Relaxed point defects in LaP3As2 (P21/m)

Each is one defect in a periodic cell, named by the atoms that it adds and removes. Nearby atoms may have rearranged, and its site needn't be the most stable one. Unless it was free, the lattice is the bulk crystal's, which may come from another functional.

One interstitial P atom (As16La8P25, charge +3), loosely relaxed in r2SCAN:
49
Lattice="-8.0467 0 -5.2171 0 -10.1451 0 -3.0436 0 11.2683" pbc="T T T"
P -7.325 -4.6 -3.113
P -7.341 -0.471 -3.101
La -8.146 -7.601 -2.959
P -5.69 -9.578 -2.063
P -5.681 -5.648 -2.049
La -5.58 -2.543 -1.877
P -3.438 -7.572 -0.278
As -1.781 -9.181 -0.155
As -1.743 -6.003 -0.102
P -8.15 -7.632 0.002
As -6.438 -9.189 0.116
As -6.464 -6.042 0.12
As -3.199 -4.079 0.196
P -1.462 -2.511 0.231
As -3.211 -0.975 0.193
As -7.932 -4.126 0.484
As -7.899 -0.961 0.533
P -6.233 -2.563 0.834
P -3.927 -4.488 2.386
P -3.939 -0.582 2.387
La -4.747 -7.585 2.513
P -8.764 -4.59 2.605
La -9.474 -7.638 2.725
P -8.679 -0.545 2.682
La -1.69 -2.541 3.183
P -2.336 -9.55 3.323
P -2.3 -5.654 3.329
P -7.091 -5.606 3.633
La -6.245 -2.551 3.642
P -7.06 -9.568 3.659
As -3.079 -9.143 5.489
P -4.832 -7.592 5.468
As -3.035 -6.077 5.489
P -9.68 -7.589 5.663
As -7.912 -6.057 5.735
As -4.405 -4.123 5.739
As -4.449 -0.954 5.711
As -7.934 -9.143 5.755
P -2.783 -2.513 6.064
As -9.272 -4.088 6.218
As -9.298 -0.956 6.219
P -7.481 -2.528 6.437
P -5.292 -4.67 7.823
P -5.394 -0.464 7.784
La -6.484 -7.593 8.094
P -6.065 -2.565 8.234
P -3.875 -9.677 9.023
La -2.708 -2.531 9.03
P -3.751 -5.478 9.125

One interstitial P atom (As16La8P25, charge -1), loosely relaxed in r2SCAN:
49
Lattice="-8.0467 0 -5.2171 0 -10.1451 0 -3.0436 0 11.2683" pbc="T T T"
P -7.269 -4.553 -3.203
P -7.184 -0.663 -3.017
La -8.07 -7.6 -2.874
P -5.661 -9.546 -2.056
La -4.747 -2.489 -2.126
P -5.669 -5.531 -2.046
P -3.392 -7.587 -0.362
As -1.654 -6.047 -0.084
P -8.178 -7.565 0.026
As -6.473 -9.143 0.101
As -6.469 -5.976 0.081
As -3.116 -4.113 0.268
P -1.441 -2.481 0.33
As -3.247 -0.99 0.319
As -1.91 -9.151 0.415
As -7.93 -4.044 0.352
P -6.215 -2.479 0.534
As -7.946 -0.914 0.477
La -4.757 -7.572 2.436
P -3.939 -4.503 2.403
P -8.687 -4.415 2.509
P -4.005 -0.68 2.499
P -8.747 -0.493 2.629
La -9.402 -7.366 2.815
La -1.608 -2.561 3.247
P -2.455 -9.553 3.385
P -2.355 -5.652 3.445
P -6.976 -5.44 3.485
La -6.329 -2.465 3.478
P -7.166 -9.457 3.603
P -4.976 -7.629 5.354
As -8.013 -6.099 5.419
As -3.235 -9.196 5.54
P -10.145 -8.091 5.496
As -3.235 -6.094 5.567
As -8.095 -9.173 5.714
As -4.641 -1.018 5.72
As -4.639 -4.134 5.91
As -9.353 -4.146 5.978
P -2.914 -2.567 5.976
As -9.274 -1.129 6.172
P -7.56 -2.654 6.265
La -6.68 -7.431 7.901
P -5.419 -0.564 7.872
P -5.414 -4.497 8.077
P -4.246 -8.939 8.302
La -3.039 -2.503 8.946
P -3.742 -5.47 9.156
P -3.431 -9.725 10.076

One interstitial P atom (As16La8P25, charge +2, atomic moments summing to 0.5 μB), loosely relaxed in r2SCAN:
49
Lattice="-8.0467 0 -5.2171 0 -10.1451 0 -3.0436 0 11.2683" pbc="T T T"
P -7.3 -4.567 -3.071
P -7.315 -0.509 -3.071
La -8.117 -7.605 -2.966
P -5.692 -9.581 -2.029
P -5.685 -5.656 -2.007
La -5.45 -2.551 -1.909
P -3.426 -7.588 -0.267
As -1.745 -9.176 -0.161
As -1.731 -6.005 -0.157
P -8.18 -7.625 0.011
As -6.469 -9.184 0.13
As -6.482 -6.045 0.148
As -3.175 -4.068 0.172
As -3.163 -0.988 0.193
P -1.42 -2.529 0.319
As -7.94 -4.117 0.51
As -7.925 -0.963 0.531
P -6.24 -2.546 0.807
P -3.924 -4.507 2.346
P -3.925 -0.568 2.37
La -4.75 -7.59 2.507
P -8.75 -4.57 2.638
La -9.55 -7.636 2.705
P -8.702 -0.552 2.679
La -1.663 -2.538 3.249
P -2.316 -9.549 3.312
P -2.296 -5.659 3.295
La -6.271 -2.539 3.601
P -7.088 -9.565 3.653
P -7.084 -5.602 3.652
P -4.816 -7.595 5.446
As -3.076 -9.152 5.467
As -3.04 -6.057 5.452
P -9.707 -7.58 5.642
As -7.956 -9.121 5.75
As -7.925 -6.072 5.746
As -4.471 -4.143 5.702
As -4.504 -0.919 5.731
P -2.878 -2.52 6.099
As -9.249 -4.078 6.246
As -9.278 -0.962 6.229
P -7.442 -2.52 6.469
P -5.414 -4.772 7.737
P -5.453 -0.344 7.773
La -6.44 -7.606 8.096
P -5.843 -2.589 8.306
P -3.867 -9.637 8.999
P -3.809 -5.52 9.028
La -2.752 -2.547 9.066

La in place of one As atom (As15La9P24, charge -2), relaxed in r2SCAN:
48
Lattice="-8.0467 0 -5.2171 0 -10.1451 0 -3.0436 0 11.2683" pbc="T T T"
P -7.275 -0.712 -3.05
La -8.029 -7.583 -2.892
P -7.222 -4.553 -2.721
La -4.967 -2.62 -2.175
P -5.704 -9.638 -2.071
P -5.636 -5.705 -1.838
P -3.339 -7.706 -0.17
As -1.519 -9.173 -0.066
As -1.729 -6.012 -0.104
As -6.47 -9.243 0.104
P -8.16 -7.635 0.066
As -3.187 -4.062 0.219
As -6.375 -6.156 0.333
As -3.076 -1.014 0.259
P -1.333 -2.642 0.368
As -7.949 -1.011 0.536
As -7.866 -4.221 0.594
P -6.223 -2.564 0.625
P -4.088 -4.54 2.324
P -3.826 -0.665 2.44
La -4.652 -7.68 2.542
P -8.675 -0.635 2.733
La -9.43 -7.65 2.816
P -8.47 -4.657 2.813
La -1.479 -2.626 3.337
P -2.267 -9.568 3.406
P -2.452 -5.581 3.404
P -6.726 -5.739 3.63
La -6.342 -2.547 3.584
P -7.147 -9.459 3.656
P -4.852 -7.628 5.484
As -3.058 -9.144 5.565
P -10.013 -7.515 5.643
As -3.214 -5.976 5.58
As -8.06 -8.906 5.747
As -7.522 -6.248 5.687
La -9.829 -4.442 5.763
As -4.709 -4.044 5.904
As -4.617 -0.878 5.855
P -2.942 -2.517 6.007
As -9.496 -1.124 6.053
P -7.682 -2.531 6.205
P -5.548 -0.403 7.98
P -5.492 -4.295 8.076
La -6.26 -7.454 8.161
La -3.375 -2.088 8.793
P -3.93 -9.319 8.962
P -3.908 -5.496 9.024

La in place of one P atom (As16La9P23, charge +2), loosely relaxed in r2SCAN:
48
Lattice="-8.0467 0 -5.2171 0 -10.1451 0 -3.0436 0 11.2683" pbc="T T T"
P -7.067 -0.919 -2.969
La -7.918 -8.072 -2.883
La -7.669 -4.005 -2.343
P -5.72 -5.885 -2.165
La -4.394 -2.495 -2.208
P -5.585 -9.74 -1.994
As -1.558 -9.236 -0.084
P -3.235 -7.639 -0.121
P -8.19 -7.683 -0.007
As -6.445 -6.146 0.036
As -1.552 -6.031 -0.021
As -6.497 -9.268 0.119
As -3.053 -0.981 0.243
As -3.143 -4.178 0.251
P -6.28 -2.635 0.331
As -7.986 -1.02 0.398
P -1.421 -2.632 0.509
As -7.965 -4.243 0.593
P -4.158 -0.376 2.235
P -4.017 -4.499 2.375
La -4.901 -7.504 2.483
P -8.706 -0.633 2.599
La -9.534 -7.639 2.739
P -8.702 -4.571 2.725
P -2.567 -9.373 3.274
La -2.254 -2.158 3.34
P -2.295 -5.462 3.354
La -6.429 -2.567 3.39
P -7.12 -9.604 3.59
P -7.083 -5.665 3.718
P -4.807 -7.494 5.45
As -3.19 -9.142 5.52
As -3.066 -5.947 5.537
As -7.944 -9.143 5.739
P -9.673 -7.593 5.666
As -7.965 -6.008 5.854
As -4.588 -4.084 5.919
As -4.626 -0.943 5.88
P -7.572 -2.498 6.142
As -9.316 -0.988 6.084
As -9.314 -4.036 6.182
P -2.898 -2.502 6.172
P -5.449 -0.449 7.989
P -5.414 -4.556 8.05
La -6.227 -7.568 8.183
P -3.773 -9.648 9.058
P -3.788 -5.623 9.098
La -2.912 -2.602 9.08

La in place of one P atom (As16La9P23, charge +4), loosely relaxed in r2SCAN:
48
Lattice="-8.0467 0 -5.2171 0 -10.1451 0 -3.0436 0 11.2683" pbc="T T T"
La -8.069 -7.221 -2.998
P -7.104 -4.365 -2.979
P -7.189 -0.465 -2.984
La -4.686 -2.544 -2.096
P -5.937 -9.238 -1.945
P -5.595 -5.596 -1.931
As -1.571 -9.149 -0.064
P -3.363 -7.644 -0.124
As -6.834 -6.373 -0.117
As -1.69 -6.007 -0.1
La -8.464 -8.914 0.003
As -2.891 -1.043 0.187
As -3.062 -4.067 0.292
As -5.568 -9.693 0.404
P -1.241 -2.607 0.44
As -8.027 -4.32 0.454
P -6.045 -3.12 0.611
As -7.348 -1.301 0.587
P -4.009 -0.646 2.235
La -4.975 -7.329 2.446
P -3.933 -4.44 2.416
P -8.618 -0.569 2.464
P -8.791 -4.412 2.636
La -9.69 -7.311 3.016
P -2.602 -9.578 3.338
P -7.254 -9.304 3.428
P -2.379 -5.602 3.444
La -1.397 -2.656 3.362
La -6.275 -2.615 3.543
P -7.212 -5.557 3.648
P -4.989 -7.425 5.433
As -3.473 -9.116 5.497
As -3.161 -5.993 5.594
As -7.972 -9.114 5.677
P -9.673 -7.531 5.773
As -7.957 -5.939 5.817
As -4.592 -4.028 5.914
P -2.941 -2.38 6.005
As -4.789 -0.94 5.959
As -9.416 -4.034 6.1
As -9.398 -0.901 6.094
P -7.701 -2.473 6.216
P -5.523 -4.427 8.007
P -5.518 -0.498 8.124
La -6.341 -7.55 8.19
La -3.038 -2.496 8.936
P -3.872 -9.496 9.016
P -3.965 -5.556 9.058

La in place of one P atom (As16La9P23, charge -2), loosely relaxed in r2SCAN:
48
Lattice="-8.0467 0 -5.2171 0 -10.1451 0 -3.0436 0 11.2683" pbc="T T T"
La -8.034 -4.892 -4.098
La -7.821 -8.37 -2.846
P -7.213 -1.156 -2.618
P -5.875 -5.781 -2.264
La -4.567 -2.663 -1.94
P -5.585 -9.919 -1.828
P -3.62 -8.1 -0.313
As -2.122 -6.357 -0.201
As -6.419 -6.094 -0.05
As -1.667 -9.324 -0.035
P -8.165 -7.662 -0.031
As -6.473 -9.262 0.256
As -7.874 -4.14 0.296
As -3.058 -4.144 0.405
As -2.993 -1.23 0.435
P -0.813 -2.29 0.509
As -7.932 -1.033 0.64
P -6.19 -2.595 0.727
La -4.812 -7.548 2.439
P -8.762 -4.49 2.445
P -4.131 -0.499 2.435
P -4.062 -4.513 2.456
La -9.54 -7.551 2.75
P -8.661 -0.539 2.801
P -2.304 -5.511 3.334
La -1.947 -2.339 3.271
P -2.535 -9.45 3.374
P -7.18 -5.725 3.386
P -7.112 -9.37 3.684
La -6.614 -2.628 3.726
P -4.845 -7.462 5.427
As -3.043 -5.964 5.527
As -3.227 -9.118 5.586
As -7.879 -5.881 5.605
As -8.974 -3.674 5.577
P -9.715 -7.413 5.697
As -7.893 -8.974 5.824
As -4.659 -4.096 5.927
As -4.755 -0.871 5.933
P -3.021 -2.454 6.031
As -9.847 -0.791 6.401
P -7.624 -2.049 6.454
La -6.344 -7.378 8.101
P -5.361 -4.432 8.113
P -5.503 -0.467 8.108
La -3.065 -2.409 8.947
P -3.85 -9.549 9.092
P -3.855 -5.629 9.242

La in place of one P atom (As16La9P23, charge -4), relaxed in r2SCAN:
48
Lattice="-8.0467 0 -5.2171 0 -10.1451 0 -3.0436 0 11.2683" pbc="T T T"
La -8.358 -7.128 -3.377
P -7.273 -0.93 -3.098
P -6.976 -4.412 -2.762
P -6.323 -9.231 -2.485
P -5.947 -6.173 -1.954
La -4.771 -2.209 -1.981
As -5.459 -9.757 -0.36
As -1.96 -6.072 -0.424
La -7.854 -8.09 -0.188
P -3.83 -8.107 -0.21
As -1.709 -9.141 -0.081
As -3.322 -4.092 0.27
As -5.898 -5.805 0.353
P -1.34 -2.786 0.473
As -2.88 -1.086 0.465
As -8.299 -0.916 0.473
As -7.77 -4.208 0.579
P -6.397 -2.275 0.557
P -3.94 -4.241 2.517
La -4.648 -7.495 2.681
P -8.84 -0.853 2.7
P -3.466 -0.544 2.664
P -8.638 -4.49 2.754
La -9.643 -7.308 2.873
P -7.409 -9.455 3.342
P -2.199 -8.954 3.25
P -2.418 -5.59 3.447
La -1.449 -2.726 3.441
La -6.445 -2.532 3.536
P -7.11 -5.763 3.727
As -2.775 -9.088 5.531
As -3.186 -5.962 5.631
As -7.873 -9.331 5.665
P -9.636 -7.755 5.673
P -4.687 -7.743 5.654
As -4.789 -4.069 5.85
As -7.955 -6.165 5.874
As -4.801 -0.879 5.947
P -3.095 -2.529 6.021
As -9.417 -1.138 5.989
As -9.427 -4.214 6.224
P -7.67 -2.634 6.278
P -5.59 -4.467 7.999
P -5.505 -0.539 8.162
La -6.203 -7.445 8.335
P -3.839 -5.362 9.004
La -3.202 -2.434 8.95
P -3.919 -9.462 9.055

La in place of one P atom (As16La9P23, charge -3, atomic moments summing to 0.5 μB), loosely relaxed in r2SCAN:
48
Lattice="-8.0467 0 -5.2171 0 -10.1451 0 -3.0436 0 11.2683" pbc="T T T"
La -8.387 -7.129 -3.344
P -7.289 -0.905 -3.071
P -6.98 -4.425 -2.797
P -6.318 -9.226 -2.41
La -4.781 -2.221 -1.997
P -5.943 -6.162 -1.948
As -1.971 -6.053 -0.42
As -5.466 -9.753 -0.277
P -3.817 -8.097 -0.222
La -7.87 -8.04 -0.187
As -1.709 -9.148 -0.089
As -5.842 -5.764 0.342
As -3.278 -4.06 0.256
As -2.873 -1.08 0.448
P -1.304 -2.757 0.471
As -8.298 -0.882 0.484
As -7.74 -4.197 0.584
P -6.39 -2.227 0.556
P -3.921 -4.151 2.504
P -3.492 -0.564 2.649
La -4.722 -7.633 2.654
P -8.694 -4.546 2.713
P -8.852 -0.808 2.706
La -9.652 -7.406 2.879
P -2.214 -9.009 3.285
P -7.373 -9.49 3.415
P -2.518 -5.614 3.382
La -1.414 -2.732 3.439
La -6.49 -2.618 3.505
P -7.123 -5.748 3.715
As -2.877 -9.105 5.527
P -4.738 -7.708 5.629
As -3.163 -5.991 5.588
As -7.902 -9.305 5.71
P -9.626 -7.707 5.706
As -4.772 -4.063 5.835
As -7.927 -6.126 5.875
As -4.721 -0.932 5.933
P -3.034 -2.568 6.034
As -9.449 -1.095 6.027
As -9.402 -4.184 6.21
P -7.672 -2.58 6.274
P -5.574 -4.458 7.982
P -5.465 -0.566 8.134
La -6.196 -7.436 8.306
P -3.837 -5.392 9.005
La -3.149 -2.457 8.968
P -3.915 -9.468 9.057

As in place of one La atom (As17La7P24, charge -2), loosely relaxed in r2SCAN:
48
Lattice="-8.0467 0 -5.2171 0 -10.1451 0 -3.0436 0 11.2683" pbc="T T T"
As -7.788 -7.988 -3.804
P -7.174 -0.059 -3.148
P -7.128 -4.275 -2.871
La -4.6 -2.698 -1.978
P -5.416 -9.789 -1.95
P -5.584 -5.512 -1.917
P -8.137 -7.72 -0.201
P -3.225 -7.579 -0.079
As -1.634 -9.254 0.005
As -1.527 -5.986 -0.002
As -6.408 -9.227 0.101
As -6.49 -6.132 0.119
As -3.119 -4.132 0.311
P -1.503 -2.442 0.352
As -3.393 -1.025 0.354
As -7.954 -4.187 0.504
As -7.89 -1.012 0.457
P -6.223 -2.629 0.594
P -4.033 -4.522 2.418
La -9.55 -7.615 2.54
La -4.738 -7.604 2.527
P -4.04 -0.839 2.55
P -8.751 -0.571 2.595
P -8.801 -4.549 2.656
La -1.648 -2.62 3.273
P -2.515 -9.629 3.353
P -2.417 -5.69 3.386
P -7.137 -9.538 3.544
La -6.419 -2.549 3.515
P -7.175 -5.631 3.719
As -3.227 -9.197 5.518
P -4.951 -7.604 5.466
As -3.22 -6.031 5.522
P -9.589 -7.602 5.559
As -7.859 -9.171 5.707
As -7.944 -5.948 5.903
As -4.657 -4.089 5.894
As -4.658 -0.982 5.924
P -2.926 -2.541 6.036
As -9.447 -0.862 6.042
As -9.474 -4.024 6.209
P -7.759 -2.429 6.29
P -5.44 -4.518 8.034
P -5.382 -0.539 8.098
La -6.238 -7.572 8.25
P -3.864 -9.405 9.021
La -3.078 -2.539 8.972
P -3.827 -5.597 9.073

P in place of one La atom (As16La7P25, charge +2), loosely relaxed in r2SCAN:
48
Lattice="-8.0467 0 -5.2171 0 -10.1451 0 -3.0436 0 11.2683" pbc="T T T"
P -7.141 -4.297 -2.986
P -7.149 -0.669 -2.986
P -5.59 -9.688 -2.075
P -5.674 -5.595 -2.149
La -4.539 -2.546 -2.052
P -8.223 -7.636 -0.151
As -1.545 -9.165 -0.054
P -3.256 -7.566 -0.102
As -6.52 -6.041 -0.053
As -6.486 -9.206 -0.01
As -1.497 -6.024 -0.037
As -3.033 -4.172 0.292
As -3.057 -0.894 0.288
P -1.405 -2.519 0.381
As -7.882 -4.071 0.454
As -7.844 -1.027 0.478
P -6.087 -2.567 0.593
La -5.036 -7.574 2.393
P -3.833 -4.695 2.432
P -3.824 -0.352 2.437
P -8.758 -4.521 2.556
P -8.727 -0.585 2.584
La -9.526 -7.599 2.842
P -1.257 -7.624 3.113
La -1.42 -2.559 3.318
La -6.357 -2.52 3.52
P -7.156 -9.584 3.612
P -7.165 -5.61 3.629
P -2.227 -9.603 3.663
P -2.238 -5.61 3.658
P -4.946 -7.618 5.378
As -3.243 -9.147 5.729
As -3.247 -6.085 5.73
As -7.999 -9.156 5.776
P -9.721 -7.627 5.76
As -8.014 -6.067 5.784
As -4.637 -4.097 5.901
As -4.623 -0.99 5.895
P -2.883 -2.544 5.997
As -9.414 -4.075 6.083
As -9.4 -0.983 6.109
P -7.677 -2.546 6.237
P -5.436 -4.487 8.063
P -5.428 -0.587 8.052
La -6.272 -7.586 8.182
La -3.012 -2.532 8.929
P -3.859 -9.561 9.029
P -3.852 -5.647 9.035

P in place of one La atom (As16La7P25, charge -2), loosely relaxed in r2SCAN:
48
Lattice="-8.0467 0 -5.2171 0 -10.1451 0 -3.0436 0 11.2683" pbc="T T T"
P -7.136 -4.434 -2.983
P -7.103 -0.612 -2.982
La -4.814 -2.524 -2.174
P -5.505 -9.656 -1.991
P -5.494 -5.495 -1.963
P -3.3 -7.647 -0.139
As -1.647 -9.275 0
As -6.449 -9.115 0.017
P -8.101 -7.453 -0.034
As -1.53 -6.108 0.006
As -6.325 -5.916 0.115
As -3.168 -1.076 0.231
As -3.034 -4.23 0.361
As -7.857 -4.027 0.446
P -1.384 -2.58 0.389
As -7.897 -0.901 0.439
P -6.152 -2.44 0.575
La -4.886 -7.815 2.439
P -4.089 -0.887 2.366
P -3.738 -4.827 2.529
P -8.759 -4.49 2.56
P -8.743 -0.537 2.582
La -9.526 -7.599 2.82
P -2.537 -9.5 3.163
P -1.059 -7.379 3.308
La -1.446 -2.457 3.295
La -6.357 -2.549 3.46
P -7.15 -9.592 3.637
P -7.18 -5.635 3.601
P -2.058 -5.48 3.798
As -3.194 -9.18 5.404
P -4.883 -7.567 5.404
P -9.741 -7.61 5.744
As -8.011 -9.133 5.766
As -8.03 -6.051 5.762
As -3.173 -6.054 5.779
As -4.636 -0.967 5.819
As -4.607 -4.101 5.952
P -2.892 -2.506 5.996
As -9.429 -4.075 6.139
As -9.4 -0.968 6.135
P -7.659 -2.532 6.163
P -5.48 -0.574 7.97
P -5.437 -4.487 8.094
La -6.283 -7.601 8.184
La -3.069 -2.546 8.934
P -3.912 -9.608 9.05
P -3.85 -5.659 9.092

P in place of one La atom (As16La7P25, charge -4), loosely relaxed in r2SCAN:
48
Lattice="-8.0467 0 -5.2171 0 -10.1451 0 -3.0436 0 11.2683" pbc="T T T"
P -7.078 -4.306 -2.992
P -7.6 -10.082 -2.552
La -4.708 -2.525 -2.293
P -8.546 -8.174 -2.019
P -5.518 -5.502 -1.991
P -5.598 -9.704 -1.873
P -3.326 -7.55 -0.139
As -1.638 -9.167 0.014
P -7.949 -7.752 0.011
As -1.59 -5.98 -0.043
As -6.375 -6.007 0.08
As -3.099 -4.064 0.216
As -3.168 -0.98 0.222
As -6.215 -9.264 0.327
As -8.001 -4.204 0.352
P -6.314 -2.589 0.416
P -1.368 -2.483 0.378
As -7.926 -0.914 0.453
P -4.051 -4.448 2.315
P -4.194 -0.804 2.276
La -4.737 -7.571 2.56
P -8.742 -4.575 2.562
P -8.667 -0.572 2.668
La -9.493 -7.661 2.818
P -2.436 -9.37 3.317
P -2.441 -5.563 3.33
La -6.327 -2.593 3.345
La -1.695 -2.329 3.252
P -7.161 -5.681 3.643
P -7.12 -9.533 3.664
As -3.124 -9.122 5.548
P -4.869 -7.572 5.514
As -3.152 -5.976 5.499
P -9.733 -7.752 5.748
As -8.045 -6.183 5.783
As -7.975 -9.278 5.851
As -4.63 -4.072 5.878
As -4.585 -0.924 5.878
P -7.552 -2.695 6.031
As -9.381 -4.149 6.1
P -2.891 -2.514 6.075
As -9.284 -1.129 6.404
P -5.532 -4.564 7.959
P -5.416 -0.551 8.033
La -6.311 -7.61 8.207
P -3.878 -5.562 9.045
P -3.869 -9.562 9.106
La -2.85 -2.439 9.063

P in place of one La atom (As16La7P25, charge +1, atomic moments summing to 0.5 μB), loosely relaxed in r2SCAN:
48
Lattice="-8.0467 0 -5.2171 0 -10.1451 0 -3.0436 0 11.2683" pbc="T T T"
P -7.136 -4.378 -3.003
P -7.14 -0.632 -2.996
P -5.59 -5.559 -2.066
La -4.632 -2.551 -2.085
P -5.546 -9.692 -2.044
P -8.231 -7.636 -0.147
P -3.277 -7.586 -0.106
As -6.475 -9.198 -0.015
As -1.557 -9.17 -0.048
As -6.509 -6.048 -0.038
As -1.52 -6.03 -0.045
As -3.033 -4.158 0.28
As -3.05 -0.915 0.281
P -1.385 -2.526 0.401
As -7.88 -4.083 0.469
As -7.841 -1.013 0.48
P -6.098 -2.568 0.592
La -5.036 -7.58 2.392
P -3.848 -4.699 2.413
P -3.828 -0.356 2.422
P -8.746 -4.51 2.575
P -8.722 -0.591 2.589
La -9.538 -7.596 2.84
P -1.255 -7.629 3.114
La -1.349 -2.555 3.325
La -6.366 -2.516 3.513
P -7.163 -9.568 3.608
P -7.156 -5.613 3.637
P -2.246 -5.601 3.637
P -2.233 -9.611 3.659
P -4.944 -7.617 5.38
As -3.245 -9.15 5.727
As -3.249 -6.078 5.71
As -8.007 -9.148 5.768
P -9.726 -7.616 5.758
As -8.012 -6.066 5.788
As -4.637 -4.091 5.891
As -4.626 -0.99 5.897
P -2.878 -2.54 5.988
As -9.406 -4.078 6.095
As -9.399 -0.98 6.117
P -7.663 -2.536 6.219
P -5.451 -4.491 8.039
P -5.437 -0.589 8.05
La -6.272 -7.591 8.192
La -3.045 -2.533 8.93
P -3.868 -9.557 9.034
P -3.859 -5.636 9.038

P in place of one La atom (As16La7P25, charge -1, atomic moments summing to 0.5 μB), loosely relaxed in r2SCAN:
48
Lattice="-8.0467 0 -5.2171 0 -10.1451 0 -3.0436 0 11.2683" pbc="T T T"
P -7.179 -4.526 -3
P -7.087 -0.666 -2.962
La -4.74 -2.533 -2.125
P -5.513 -9.667 -1.998
P -5.523 -5.511 -1.97
P -3.3 -7.655 -0.128
P -8.169 -7.458 -0.127
As -1.617 -9.259 -0.005
As -6.479 -9.104 -0.011
As -1.543 -6.094 -0.025
As -6.355 -5.942 0.092
As -3.13 -1.038 0.239
As -3.045 -4.209 0.324
P -1.383 -2.578 0.402
As -7.847 -4.024 0.461
As -7.896 -0.899 0.457
P -6.145 -2.437 0.576
La -4.907 -7.757 2.434
P -4.072 -0.743 2.355
P -3.816 -4.784 2.469
P -8.733 -4.491 2.57
P -8.736 -0.542 2.597
La -9.517 -7.601 2.819
P -1.026 -7.234 3.154
P -2.508 -9.58 3.294
La -1.398 -2.45 3.323
La -6.348 -2.543 3.482
P -7.136 -9.593 3.638
P -7.155 -5.65 3.598
P -2.136 -5.417 3.754
P -4.901 -7.583 5.401
As -3.219 -9.192 5.498
P -9.735 -7.629 5.745
As -8.007 -9.155 5.772
As -8.023 -6.073 5.754
As -3.197 -6.062 5.756
As -4.624 -4.104 5.931
As -4.639 -0.983 5.879
P -2.892 -2.523 6
As -9.425 -4.103 6.135
As -9.384 -0.995 6.147
P -7.655 -2.567 6.193
P -5.468 -0.585 8.026
P -5.44 -4.49 8.075
La -6.267 -7.601 8.193
La -3.057 -2.552 8.94
P -3.881 -9.606 9.062
P -3.856 -5.666 9.065

P in place of one La atom (As16La7P25, charge -3, atomic moments summing to 0.5 μB), relaxed in r2SCAN:
48
Lattice="-8.0467 0 -5.2171 0 -10.1451 0 -3.0436 0 11.2683" pbc="T T T"
P -7.099 -4.297 -3.002
P -7.605 -0.016 -2.586
La -4.705 -2.513 -2.273
P -8.615 -8.274 -2.137
P -5.54 -5.483 -1.996
P -5.622 -9.687 -1.906
P -8.036 -7.753 -0.076
P -3.327 -7.553 -0.137
As -1.616 -9.154 -0.037
As -6.427 -6.026 0.04
As -1.579 -5.989 -0.022
As -3.083 -4.068 0.222
As -3.096 -0.966 0.196
As -6.275 -9.223 0.277
As -7.952 -4.15 0.4
P -1.346 -2.495 0.394
P -6.236 -2.556 0.454
As -7.896 -0.92 0.481
P -4.016 -4.454 2.337
P -4.088 -0.689 2.271
La -4.774 -7.558 2.539
P -8.733 -4.528 2.575
P -8.659 -0.565 2.674
La -9.476 -7.629 2.826
La -1.579 -2.461 3.305
P -2.507 -9.528 3.41
P -2.433 -5.593 3.375
La -6.318 -2.573 3.396
P -7.115 -9.502 3.64
P -7.153 -5.654 3.639
P -4.896 -7.56 5.494
As -3.153 -5.992 5.546
As -3.2 -9.141 5.602
P -9.726 -7.745 5.749
As -7.961 -9.263 5.837
As -8.054 -6.161 5.771
As -4.634 -4.084 5.887
As -4.634 -0.948 5.894
As -9.386 -4.129 6.093
P -7.541 -2.693 6.061
P -2.908 -2.509 6.063
As -9.269 -1.115 6.355
P -5.51 -4.538 7.985
P -5.432 -0.563 8.05
La -6.323 -7.592 8.199
La -2.881 -2.449 9.048
P -3.868 -9.549 9.061
P -3.876 -5.57 9.065
